Relaxed structures from a DFT study of HF adsorbed on α-cristobalite SiO2(101) with 4.9 F per nm²

They can include metastable forms and reference structures, such as a clean host or a free molecule. Learned potentials proposed many of the starting structures, and made any amorphous part.

A slab (F9H9O56Si32), relaxed in r2SCAN+rVV10 with the first 40 atoms held:
106
Lattice="12.8567 0 0 -2.0524 12.6918 0 0 0 25" pbc="T T F"
H 7.08 2.814 5
H 3.353 5.987 5
H -0.375 9.16 5
H 8.755 12.333 5
H 1.73 0.184 5.474
H 10.859 3.357 5.474
H 7.132 6.53 5.474
H 3.405 9.703 5.474
O 5.86 1.102 6.332
O 2.133 4.275 6.332
O 11.262 7.448 6.332
O 7.535 10.621 6.332
Si 6.589 2.542 6.355
Si 2.862 5.715 6.355
Si -0.866 8.888 6.355
Si 8.264 12.061 6.355
Si 2.254 0.294 6.843
O 9.267 0.518 6.773
Si 11.383 3.467 6.843
O 5.539 3.691 6.773
Si 7.656 6.64 6.843
O 1.812 6.864 6.773
Si 3.929 9.813 6.843
O 10.941 10.037 6.773
O 0 2.816 6.898
O 9.129 5.989 6.898
O 5.402 9.162 6.898
O 1.675 12.335 6.898
Si 5.232 0.017 7.345
O 2.383 1.84 7.29
Si 1.505 3.19 7.345
O 11.512 5.013 7.29
Si 10.634 6.363 7.345
O 7.785 8.186 7.29
Si 6.907 9.536 7.345
O 4.058 11.358 7.29
O 7.806 2.577 7.414
O 4.078 5.75 7.414
O 0.351 8.923 7.414
O 9.48 12.096 7.414
Si 9.105 1.72 7.842
Si 5.376 4.892 7.845
Si 1.649 8.064 7.845
Si 10.778 11.237 7.847
O 10.408 2.675 7.865
O 6.68 5.846 7.865
O 2.953 9.019 7.865
O -0.774 12.191 7.864
O 5.269 0.631 8.843
O 1.533 3.816 8.835
O 10.663 6.996 8.832
O 6.94 10.168 8.831
O 8.905 1.126 9.325
O 5.173 4.298 9.33
O 1.444 7.469 9.329
O 10.575 10.646 9.333
Si 4.685 0.361 10.324
O 0.219 2.115 10.32
Si 0.969 3.546 10.322
O 9.338 5.305 10.309
Si 10.095 6.734 10.32
O 5.594 8.462 10.282
Si 6.364 9.883 10.308
O 1.863 11.633 10.303
O 3.664 1.541 10.723
O -0.069 4.712 10.724
O 9.063 7.901 10.725
O 5.331 11.059 10.709
Si 9.507 1.299 10.815
Si 5.775 4.46 10.822
Si 2.04 7.629 10.824
Si -1.695 10.803 10.833
O 10.968 0.626 10.906
O 7.243 3.797 10.902
O 3.507 6.962 10.909
O -0.229 10.13 10.92
O 9.656 2.855 11.217
O 5.918 6.018 11.226
O 2.186 9.186 11.228
O -1.537 12.359 11.237
Si 12.478 1 11.32
Si 8.754 4.183 11.304
Si 5.02 7.349 11.295
Si 1.283 10.514 11.308
O 5.873 0.36 11.422
O 2.18 3.581 11.388
O 11.304 6.753 11.388
O 7.55 9.898 11.392
O 8.486 0.555 11.812
Si 3.491 2.74 11.793
O 4.786 3.693 11.833
Si -0.244 5.91 11.794
O 1.05 6.865 11.835
Si 8.877 9.088 11.811
O 10.165 10.047 11.841
Si 5.173 12.258 11.773
F 12.529 1.574 12.78
F 8.803 4.743 12.771
F 5.082 7.936 12.753
F 1.354 11.088 12.77
F 3.295 2.141 13.226
F -0.444 5.313 13.227
F 8.682 8.459 13.231
F 5.072 11.646 13.227
F 7.923 11.4 13.867
H 7.008 11.358 14.006

A slab (F9H9O56Si32), relaxed in r2SCAN+rVV10 with the first 40 atoms held:
106
Lattice="12.8567 0 0 -2.0524 12.6918 0 0 0 25" pbc="T T F"
H 7.08 2.814 5
H 3.353 5.987 5
H -0.375 9.16 5
H 8.755 12.333 5
H 1.73 0.184 5.474
H 10.859 3.357 5.474
H 7.132 6.53 5.474
H 3.405 9.703 5.474
O 5.86 1.102 6.332
O 2.133 4.275 6.332
O 11.262 7.448 6.332
O 7.535 10.621 6.332
Si 6.589 2.542 6.355
Si 2.862 5.715 6.355
Si -0.866 8.888 6.355
Si 8.264 12.061 6.355
Si 2.254 0.294 6.843
O 9.267 0.518 6.773
Si 11.383 3.467 6.843
O 5.539 3.691 6.773
Si 7.656 6.64 6.843
O 1.812 6.864 6.773
Si 3.929 9.813 6.843
O 10.941 10.037 6.773
O 0 2.816 6.898
O 9.129 5.989 6.898
O 5.402 9.162 6.898
O 1.675 12.335 6.898
Si 5.232 0.017 7.345
O 2.383 1.84 7.29
Si 1.505 3.19 7.345
O 11.512 5.013 7.29
Si 10.634 6.363 7.345
O 7.785 8.186 7.29
Si 6.907 9.536 7.345
O 4.058 11.358 7.29
O 7.806 2.577 7.414
O 4.078 5.75 7.414
O 0.351 8.923 7.414
O 9.48 12.096 7.414
Si 9.103 1.718 7.845
Si 5.375 4.892 7.844
Si 1.649 8.064 7.845
Si 10.778 11.238 7.845
O 10.408 2.673 7.866
O 6.681 5.845 7.866
O 2.953 9.019 7.866
O -0.774 12.193 7.866
O 5.265 0.646 8.833
O 1.542 3.823 8.832
O 10.665 6.985 8.837
O 6.937 10.17 8.832
O 8.902 1.123 9.329
O 5.16 4.301 9.328
O 1.451 7.468 9.331
O 10.582 10.641 9.33
Si 4.737 0.36 10.33
O 0.285 2.091 10.318
Si 1.01 3.534 10.327
O 9.424 5.248 10.346
Si 10.136 6.697 10.333
O 5.678 8.425 10.301
Si 6.396 9.872 10.323
O 1.947 11.614 10.326
O 11.014 0.612 10.844
Si 9.53 1.246 10.814
O 3.687 1.506 10.759
O 7.277 3.793 10.813
Si 5.8 4.438 10.806
O -0.045 4.678 10.753
Si 2.078 7.612 10.816
O 9.079 7.839 10.756
Si -1.652 10.782 10.816
O 5.33 10.998 10.761
O 3.55 6.954 10.867
O -0.179 10.127 10.869
O 5.948 5.987 11.244
O 2.218 9.162 11.242
O -1.508 12.332 11.246
Si 12.513 0.979 11.296
O 9.655 2.793 11.265
Si 8.768 4.131 11.302
Si 5.057 7.322 11.295
Si 1.326 10.498 11.305
O 5.965 0.403 11.372
O 2.231 3.578 11.379
O 11.363 6.757 11.379
O 7.62 9.912 11.374
O 8.59 0.418 11.817
Si 3.53 2.726 11.805
O 4.833 3.664 11.831
Si -0.2 5.896 11.8
O 1.11 6.827 11.835
Si 8.92 9.063 11.797
O 10.228 9.998 11.827
Si 5.197 12.227 11.806
F 12.52 1.546 12.763
F 8.764 4.701 12.776
F 5.084 7.9 12.758
F 1.344 11.059 12.774
F 3.311 2.161 13.25
F -0.42 5.324 13.243
F 8.708 8.495 13.242
F 4.974 11.662 13.25
F 7.228 2.443 13.481
H 7.597 2.995 14.125

A slab (F9H9O56Si32), relaxed in r2SCAN+rVV10 with the first 40 atoms held:
106
Lattice="12.8567 0 0 -2.0524 12.6918 0 0 0 25" pbc="T T F"
H 7.08 2.814 5
H 3.353 5.987 5
H -0.375 9.16 5
H 8.755 12.333 5
H 1.73 0.184 5.474
H 10.859 3.357 5.474
H 7.132 6.53 5.474
H 3.405 9.703 5.474
O 5.86 1.102 6.332
O 2.133 4.275 6.332
O 11.262 7.448 6.332
O 7.535 10.621 6.332
Si 6.589 2.542 6.355
Si 2.862 5.715 6.355
Si -0.866 8.888 6.355
Si 8.264 12.061 6.355
Si 2.254 0.294 6.843
O 9.267 0.518 6.773
Si 11.383 3.467 6.843
O 5.539 3.691 6.773
Si 7.656 6.64 6.843
O 1.812 6.864 6.773
Si 3.929 9.813 6.843
O 10.941 10.037 6.773
O 0 2.816 6.898
O 9.129 5.989 6.898
O 5.402 9.162 6.898
O 1.675 12.335 6.898
Si 5.232 0.017 7.345
O 2.383 1.84 7.29
Si 1.505 3.19 7.345
O 11.512 5.013 7.29
Si 10.634 6.363 7.345
O 7.785 8.186 7.29
Si 6.907 9.536 7.345
O 4.058 11.358 7.29
O 7.806 2.577 7.414
O 4.078 5.75 7.414
O 0.351 8.923 7.414
O 9.48 12.096 7.414
Si 9.104 1.718 7.845
Si 5.376 4.892 7.845
Si 1.648 8.064 7.844
Si 10.779 11.237 7.845
O 10.408 2.674 7.866
O 6.68 5.847 7.866
O 2.954 9.018 7.866
O -0.775 12.192 7.866
O 5.263 0.651 8.832
O 1.537 3.82 8.833
O 10.671 6.996 8.832
O 6.937 10.157 8.837
O 8.907 1.121 9.33
O 5.174 4.297 9.329
O 1.433 7.474 9.328
O 10.58 10.641 9.331
Si 4.72 0.354 10.322
O 0.269 2.097 10.326
Si 1.008 3.535 10.329
O 9.411 5.266 10.318
Si 10.138 6.709 10.326
O 5.694 8.423 10.348
Si 6.407 9.871 10.333
O 1.948 11.599 10.301
Si 9.529 1.264 10.816
O 3.655 1.482 10.759
O 7.285 3.786 10.845
Si 5.802 4.421 10.815
O -0.041 4.682 10.757
O 3.548 6.965 10.815
Si 2.072 7.612 10.807
O 9.084 7.854 10.751
Si -1.65 10.786 10.816
O 5.351 11.014 10.754
O 11.002 0.608 10.871
O -0.178 10.128 10.868
O 9.674 2.815 11.244
O 2.22 9.161 11.243
O -1.51 12.337 11.241
Si 12.507 0.981 11.306
Si 8.784 4.153 11.296
O 5.927 5.968 11.265
Si 5.039 7.305 11.305
Si 1.329 10.496 11.295
O 5.943 0.394 11.375
O 2.236 3.576 11.372
O 11.358 6.752 11.38
O 7.634 9.931 11.38
O 8.551 0.482 11.827
Si 3.521 2.709 11.806
O 4.861 3.593 11.817
Si -0.198 5.9 11.805
O 1.104 6.84 11.831
Si 8.928 9.071 11.8
O 10.237 10.003 11.835
Si 5.192 12.237 11.797
F 12.527 1.541 12.774
F 8.793 4.719 12.763
F 5.035 7.874 12.778
F 1.357 11.074 12.758
F 3.298 2.143 13.249
F -0.417 5.334 13.249
F 8.709 8.498 13.242
F 4.981 11.668 13.242
F 3.486 5.604 13.478
H 3.841 6.128 14.152
